Relaxed point defects in La3Ni3Cu (Cmcm)

Each is one defect in a periodic cell, named by the atoms that it adds and removes. Nearby atoms may have rearranged, and its site needn't be the most stable one. Unless it was free, the lattice is the bulk crystal's, which may come from another functional.

One La vacancy (Cu10La29Ni30), relaxed in r2SCAN:
69
Lattice="0 -9.8615 0 -10.8009 4.9308 0 0 0 -13.4265" pbc="T T T"
Cu 0 -9.854 -13.399
Cu -6.438 -4.965 -13.421
Cu -4.363 -0.035 -13.421
Ni 0 -4.255 -12.478
Ni -4.254 -4.361 -12.314
Ni -8.538 -4.343 -12.281
Ni -6.547 0.57 -12.314
Ni -2.263 0.588 -12.281
La -4.457 -7.192 -12.049
La -6.344 -2.261 -12.049
La -2.124 -2.169 -11.992
La -8.677 2.762 -11.992
La 0 -9.496 -10.356
La -1.985 -5.205 -10.372
La -8.816 -0.274 -10.372
Ni 0 -3.006 -10.131
Ni -2.296 -8.038 -10.026
La -6.428 -5.021 -10.004
Ni -8.505 -3.107 -10.026
Ni -4.226 -3.113 -10.031
La -4.373 -0.09 -10.004
Ni -6.575 1.818 -10.031
La -2.04 -2.221 -8.188
La -8.761 2.71 -8.188
La -4.288 -7.074 -8.083
La -6.512 -2.144 -8.083
La 0 -7.105 -8.003
Ni 0 -4.372 -7.897
Ni -8.618 -4.253 -7.779
Ni -4.282 -4.279 -7.808
Ni -6.519 0.652 -7.808
Ni -2.183 0.677 -7.779
Cu -6.456 -4.908 -6.701
Cu -2.148 -4.942 -6.728
Cu -8.653 -0.012 -6.728
Cu -4.345 0.023 -6.701
Cu 0 -0.003 -6.74
Ni -8.634 -5.568 -5.655
Ni -2.167 -0.637 -5.655
Ni -4.312 -5.6 -5.587
Ni 0 -5.586 -5.614
Ni -6.489 -0.669 -5.587
La -4.29 -2.728 -5.368
La -6.511 2.203 -5.368
La -2.176 -7.697 -5.266
La -8.625 -2.766 -5.266
La 0 -2.749 -5.309
La 0 -9.765 -3.367
La -2.146 -4.902 -3.363
Ni -2.183 -1.89 -3.385
La -8.654 0.029 -3.363
Ni -8.618 3.041 -3.385
Ni 0 -6.892 -3.324
Ni -4.317 -6.819 -3.316
La -6.526 -4.819 -3.285
Ni -6.484 -1.888 -3.316
La -4.275 0.112 -3.285
La -4.299 -2.756 -1.385
La 0 -2.647 -1.39
La -6.502 2.174 -1.385
Ni 0 -5.39 -1.191
Ni -4.29 -5.638 -1.102
Ni -8.623 -5.517 -1.08
Ni -6.511 -0.707 -1.102
Ni -2.178 -0.586 -1.08
La -1.945 -7.582 -1.029
La -8.856 -2.652 -1.029
Cu -2.157 -4.797 -0.102
Cu -8.644 0.134 -0.102

One Ni vacancy (Cu10La30Ni29), relaxed in r2SCAN:
69
Lattice="0 -9.8615 0 -10.8009 4.9308 0 0 0 -13.4265" pbc="T T T"
Cu -6.486 -4.932 -13.421
Cu -2.162 -4.938 -13.418
Cu -8.639 -0.008 -13.418
Cu -4.315 -0.002 -13.421
Ni -8.645 -4.282 -12.315
Ni -4.325 -4.283 -12.323
Ni 0 -4.277 -12.323
Ni -6.476 0.648 -12.323
Ni -2.156 0.649 -12.315
La -2.148 -2.156 -12.051
La -8.653 2.775 -12.051
La -4.314 -7.096 -12.04
La 0 -7.086 -12.015
La -6.486 -2.165 -12.04
La 0 -9.844 -10.062
La -6.474 -4.951 -10.072
La -2.165 -4.954 -10.084
Ni -4.313 -2.961 -10.068
Ni 0 -2.888 -10.127
La -8.636 -0.023 -10.084
La -4.327 -0.02 -10.072
Ni -6.488 1.97 -10.068
Ni -2.156 -7.899 -10.024
Ni -8.645 -2.968 -10.024
La -4.317 -7.091 -8.065
La -6.484 -2.16 -8.065
La -2.16 -2.104 -8.078
La -8.641 2.827 -8.078
La 0 -7.017 -8.024
Ni 0 -4.196 -7.969
Ni -8.643 -4.246 -7.769
Ni -4.365 -4.241 -7.839
Ni -6.436 0.69 -7.839
Ni -2.158 0.685 -7.769
Cu -2.177 -4.898 -6.811
Cu -8.624 0.033 -6.811
Cu -6.487 -4.925 -6.678
Cu -4.314 0.006 -6.678
Cu 0 -0.012 -6.679
Ni -8.647 -5.62 -5.589
Ni -4.282 -5.558 -5.641
Ni -2.154 -0.689 -5.589
Ni -6.519 -0.627 -5.641
La 0 -2.99 -5.371
La -2.14 -7.693 -5.311
La -8.661 -2.762 -5.311
La -4.326 -2.79 -5.311
La -6.475 2.14 -5.311
Ni -4.299 -6.927 -3.373
La -6.482 -4.929 -3.353
Ni -6.502 -1.997 -3.373
Ni -2.162 -2.021 -3.366
La 0 -0.066 -3.395
La -4.319 0.001 -3.353
Ni -8.639 2.91 -3.366
La -2.203 -4.945 -3.305
La -8.598 -0.014 -3.305
Ni 0 -7.005 -3.226
La -2.143 -7.737 -1.374
La -8.658 -2.807 -1.374
La -4.347 -2.762 -1.36
La 0 -2.82 -1.411
La -6.453 2.169 -1.36
Ni -8.643 -5.606 -1.1
Ni -4.315 -5.568 -1.1
Ni 0 -5.591 -1.065
Ni -2.158 -0.676 -1.1
Ni -6.486 -0.637 -1.1
Cu 0 -0.015 -0.004

One Cu vacancy (Cu9La30Ni30), relaxed in r2SCAN:
69
Lattice="0 -9.8615 0 -10.8009 4.9308 0 0 0 -13.4265" pbc="T T T"
Ni -0.007 -9.8 -13.334
Cu -4.361 0.018 -13.331
Ni -4.339 -4.253 -12.385
Ni -0.022 -4.268 -12.394
Ni -8.629 -4.275 -12.325
Ni -6.551 0.698 -12.31
Ni -2.185 0.71 -12.172
La -0.014 -7.098 -12.12
La -4.329 -7.046 -12.095
La -6.503 -2.178 -12.092
La -2.167 -2.106 -12.123
La -8.689 2.765 -12.098
La -6.515 -4.976 -10.085
La -2.172 -4.944 -10.089
Ni -8.656 -2.98 -10.087
Ni -4.334 -3.001 -10.122
Ni -0.021 -3.013 -10.115
La -8.655 -0.038 -10.084
La -4.345 -0.036 -10.068
La -0.012 -0.05 -10.109
Ni -6.503 1.954 -10.084
Ni -2.191 -7.842 -10.022
La -4.333 -7.093 -8.097
La -0.025 -7.114 -8.112
La -6.482 -2.179 -8.115
La -2.173 -2.164 -8.141
La -8.681 2.756 -8.106
Ni -8.649 -4.29 -7.83
Ni -4.329 -4.291 -7.828
Ni -0.025 -4.302 -7.828
Ni -6.506 0.648 -7.83
Ni -2.181 0.654 -7.831
Cu -2.18 -4.954 -6.711
Cu -6.487 -4.937 -6.726
Cu -8.667 0 -6.727
Cu -4.343 -0.016 -6.738
Cu -0.017 -0.018 -6.745
Ni -2.179 -0.66 -5.669
Ni -8.664 -5.564 -5.632
Ni -4.336 -5.623 -5.608
Ni -0.019 -5.605 -5.622
Ni -6.495 -0.635 -5.625
La -8.61 -2.735 -5.373
La -6.544 2.167 -5.365
La -2.18 -7.741 -5.316
La -4.304 -2.82 -5.341
La -0.059 -2.818 -5.328
La -10.747 -4.914 -3.457
Ni -2.188 -2.041 -3.485
Ni -4.337 -6.948 -3.352
Ni -0.007 -6.922 -3.386
La -6.501 -4.925 -3.369
Ni -6.481 -1.98 -3.352
La -4.39 -0.001 -3.438
Ni -8.682 2.947 -3.35
La -8.686 0.031 -3.329
La -2.168 -5.021 -3.25
La -8.675 -2.793 -1.423
La -4.33 -2.749 -1.42
La -0.072 -2.607 -1.368
La -6.501 2.142 -1.413
La -2.106 -8.079 -1.346
Ni -4.33 -5.643 -1.129
Ni -0.024 -5.594 -1.129
Ni -8.703 -5.526 -1.091
Ni -6.464 -0.623 -1.077
Cu -6.496 -4.93 -0.051
Cu -2.179 -4.959 -0.04
Cu -8.669 0.009 -0.046
